Relaxed surfaces of Si5Ge2H2 (Cmcm)

Miller indices refer to the conventional cell with roughly a = 31.6 Å, b = 5.5 Å, c = 3.9 Å. A slab's termination, or an adsorbate's site, needn't be the most stable one. Unless it was free, the lattice is the bulk crystal's, which may come from another functional.

A (100) slab (4 Ge, 4 H and 10 Si atoms), relaxed in r2SCAN+D4:
18
Lattice="3.8886 0 0 0 5.4448 0 0 0 27.9278" pbc="T T F"
H 0.972 1.149 6.937
H 2.916 4.296 6.937
Si 0.972 2.066 8.117
Si 2.916 3.379 8.117
Ge 0.972 0.721 10.087
Ge 2.916 4.724 10.087
Si 0.972 2.056 12.067
Si 2.916 3.389 12.067
Si 0.972 0.669 13.964
Si 2.916 4.776 13.964
Si 0.972 2.056 15.86
Si 2.916 3.389 15.86
Ge 0.972 0.721 17.841
Ge 2.916 4.724 17.841
Si 0.972 2.066 19.811
Si 2.916 3.379 19.811
H 0.972 1.149 20.991
H 2.916 4.296 20.991
